Relaxed structures: P63/mmc CuS(0001) on F-43m BN(110)

4 cells of CuS(0001) on 5 of BN(110), with [11-20] along [001]; the film is strained by −1.9% and −3.9% in the plane and +1.4% along its normal. The learned potential PET-MAD placed the film on the substrate, for up to three pairs of terminations. DFT then relaxed up to 6 Å on each side of the interface, with the rest of the substrate held and the rest of the film rigid, and the same atoms of each slab alone.

The strained slab of P63/mmc CuS(0001) alone (24 Cu and 24 S atoms), relaxed in r2SCAN+rVV10:
48
Lattice="0 3.6106 0 -12.7653 0 0 0 0 28" pbc="T T F"
Cu -12.156 1.78 7.069
Cu -5.773 1.778 7.069
Cu -8.964 3.584 7.067
Cu -2.581 3.587 7.068
S -10.051 1.779 7.336
S -3.668 1.782 7.338
S -6.86 3.584 7.34
S -0.477 3.586 7.34
S -10.052 1.784 9.505
S -3.67 1.787 9.507
S -6.861 3.59 9.508
S -0.478 3.591 9.508
Cu -7.948 1.785 10.286
Cu -1.564 1.786 10.286
Cu -11.137 3.589 10.286
Cu -4.755 3.592 10.286
Cu -12.17 1.78 12.572
S -7.892 1.78 12.573
Cu -5.787 1.78 12.572
S -1.509 1.78 12.573
S -11.083 3.585 12.573
Cu -8.979 3.585 12.572
S -4.701 3.585 12.573
Cu -2.596 3.585 12.572
Cu -7.915 1.785 14.899
Cu -1.533 1.785 14.899
Cu -11.107 3.59 14.899
Cu -4.724 3.59 14.899
S -10.023 1.784 15.651
S -3.64 1.784 15.651
S -6.831 3.589 15.651
S -0.449 3.589 15.651
S -10.022 1.773 17.738
S -3.64 1.773 17.738
S -6.831 3.578 17.738
S -0.448 3.578 17.738
Cu -12.13 1.772 18.523
Cu -5.747 1.772 18.523
Cu -8.938 3.577 18.523
Cu -2.556 3.577 18.523
S -12.128 1.782 20.791
S -5.745 1.782 20.791
S -8.937 3.588 20.791
S -2.554 3.588 20.791
Cu -7.85 1.783 20.959
Cu -1.468 1.783 20.959
Cu -11.042 3.588 20.959
Cu -4.659 3.588 20.959

The interface (55 B, 24 Cu, 55 N and 24 S atoms), relaxed in r2SCAN+rVV10:
158
Lattice="0 3.6106 0 -12.7653 0 0 0 0 43.2" pbc="T T F"
N -11.489 2.765 6.952
N -8.936 2.765 6.952
N -6.383 2.765 6.952
N -3.83 2.765 6.952
N -1.277 2.765 6.952
B -10.213 3.421 7.171
B -7.66 3.421 7.171
B -5.107 3.421 7.171
B -2.554 3.421 7.171
B -0.001 3.421 7.171
N -10.213 0.923 8.193
N -7.66 0.923 8.193
N -5.106 0.923 8.193
N -2.553 0.923 8.193
N 0 0.923 8.193
B -11.489 1.801 8.175
B -8.936 1.801 8.175
B -6.383 1.801 8.175
B -3.83 1.801 8.175
B -1.277 1.801 8.175
N -11.489 2.706 9.5
N -8.936 2.706 9.5
N -6.383 2.706 9.5
N -3.83 2.706 9.5
N -1.277 2.706 9.5
B -10.212 3.607 9.516
B -7.659 3.607 9.516
B -5.106 3.607 9.516
B -2.553 3.607 9.516
B 0 3.607 9.516
N -10.212 0.903 10.768
N -7.659 0.903 10.768
N -5.106 0.903 10.768
N -2.553 0.903 10.768
N 0 0.903 10.768
B -11.489 1.805 10.768
B -8.936 1.805 10.768
B -6.383 1.805 10.768
B -3.83 1.805 10.768
B -1.276 1.805 10.768
B -10.212 0 12.045
B -7.659 0 12.045
B -5.106 0 12.045
B -2.553 0 12.045
B 0 0 12.045
N -11.489 2.708 12.045
N -8.936 2.708 12.045
N -6.383 2.708 12.045
N -3.83 2.708 12.045
N -1.276 2.708 12.045
N -10.212 0.903 13.321
N -7.659 0.903 13.321
N -5.106 0.903 13.321
N -2.553 0.903 13.321
N 0 0.903 13.321
B -11.489 1.805 13.321
B -8.936 1.805 13.321
B -6.383 1.805 13.321
B -3.83 1.805 13.321
B -1.276 1.805 13.321
B -10.212 0 14.598
B -7.659 0 14.598
B -5.106 0 14.598
B -2.553 0 14.598
B 0 0 14.598
N -11.489 2.708 14.598
N -8.936 2.708 14.598
N -6.383 2.708 14.598
N -3.83 2.708 14.598
N -1.276 2.708 14.598
N -10.212 0.903 15.875
N -7.659 0.903 15.875
N -5.106 0.903 15.875
N -2.553 0.903 15.875
N 0 0.903 15.875
B -11.489 1.805 15.875
B -8.936 1.805 15.875
B -6.383 1.805 15.875
B -3.83 1.805 15.875
B -1.276 1.805 15.875
N -11.491 2.701 17.148
N -8.937 2.703 17.144
N -6.383 2.703 17.14
N -3.828 2.703 17.14
B -12.763 3.6 17.138
B -10.211 3.602 17.137
B -7.66 3.602 17.134
B -5.109 3.602 17.133
B -2.554 3.6 17.133
N -1.275 2.701 17.154
N -7.658 0.919 18.45
N -5.106 0.918 18.45
N -10.213 0.919 18.458
N -2.553 0.917 18.453
N -0.006 0.913 18.463
B -11.488 1.794 18.484
B -8.934 1.796 18.48
B -6.381 1.796 18.473
B -3.836 1.798 18.473
B -1.28 1.789 18.468
B -12.754 3.433 19.511
B -10.207 3.43 19.501
B -7.653 3.433 19.49
B -5.115 3.431 19.491
B -2.573 3.437 19.491
N -1.288 2.749 19.725
N -11.489 2.76 19.693
N -8.929 2.767 19.686
N -6.382 2.754 19.676
N -3.836 2.766 19.675
Cu -1.385 2.038 21.782
Cu -7.817 2.01 22.521
Cu -4.547 0.145 22.628
Cu -11.104 0.156 22.714
S -6.678 0.207 22.727
S -0.474 0.253 22.692
S -3.405 1.947 22.744
S -9.947 1.958 22.741
Cu -0.35 0.174 24.943
Cu -6.725 0.159 24.985
Cu -9.919 1.947 24.988
Cu -3.513 1.943 24.977
S -8.831 0.144 25.775
S -2.441 0.141 25.776
S -12.032 1.974 25.767
S -5.623 1.962 25.773
S -8.839 0.146 27.861
S -2.457 0.146 27.861
S -12.031 1.951 27.861
S -5.648 1.951 27.861
Cu -10.947 0.146 28.613
Cu -4.564 0.146 28.613
Cu -7.756 1.952 28.613
Cu -1.373 1.952 28.613
S -10.966 0.154 30.939
Cu -6.688 0.155 30.942
S -4.584 0.154 30.939
Cu -0.305 0.155 30.942
Cu -9.879 1.96 30.942
S -7.775 1.96 30.939
Cu -3.497 1.96 30.942
S -1.392 1.96 30.939
Cu -10.968 0.139 33.249
Cu -4.585 0.139 33.249
Cu -7.777 1.944 33.249
Cu -1.394 1.944 33.249
S -8.864 0.139 33.992
S -2.481 0.139 33.992
S -12.055 1.944 33.992
S -5.672 1.944 33.992
S -8.873 0.13 36.179
S -2.49 0.13 36.179
S -12.064 1.936 36.179
S -5.681 1.936 36.179
Cu -6.768 0.131 36.471
Cu -0.386 0.131 36.471
Cu -9.96 1.936 36.471
Cu -3.577 1.936 36.471

The strained slab of P63/mmc CuS(0001) alone (24 Cu and 24 S atoms), relaxed in r2SCAN+rVV10:
48
Lattice="0 3.6106 0 -12.7653 0 0 0 0 28" pbc="T T F"
Cu -11.421 0.045 7.039
Cu -5.038 0.042 7.047
Cu -8.23 1.846 7.044
Cu -1.846 1.847 7.042
S -7.142 0.042 7.196
S -0.758 0.042 7.197
S -10.333 1.85 7.196
S -3.95 1.847 7.196
Cu -7.136 0.045 9.459
Cu -0.754 0.044 9.46
Cu -10.328 1.85 9.46
Cu -3.945 1.85 9.459
S -9.24 0.045 10.261
S -2.857 0.045 10.261
S -12.431 1.85 10.261
S -6.048 1.851 10.261
S -9.242 0.051 12.346
S -2.86 0.051 12.346
S -12.433 1.856 12.346
S -6.051 1.856 12.346
Cu -11.35 0.051 13.098
Cu -4.967 0.051 13.098
Cu -8.158 1.856 13.098
Cu -1.776 1.856 13.098
S -11.369 0.059 15.424
Cu -7.091 0.06 15.427
S -4.986 0.059 15.424
Cu -0.708 0.06 15.427
Cu -10.282 1.865 15.427
S -8.178 1.865 15.424
Cu -3.899 1.865 15.427
S -1.795 1.865 15.424
Cu -11.371 0.044 17.734
Cu -4.988 0.044 17.734
Cu -8.18 1.849 17.734
Cu -1.797 1.849 17.734
S -9.266 0.044 18.477
S -2.884 0.044 18.477
S -12.458 1.849 18.477
S -6.075 1.849 18.477
S -9.275 0.035 20.664
S -2.893 0.035 20.664
S -12.467 1.841 20.664
S -6.084 1.841 20.664
Cu -7.171 0.036 20.956
Cu -0.788 0.036 20.956
Cu -10.362 1.841 20.956
Cu -3.98 1.841 20.956
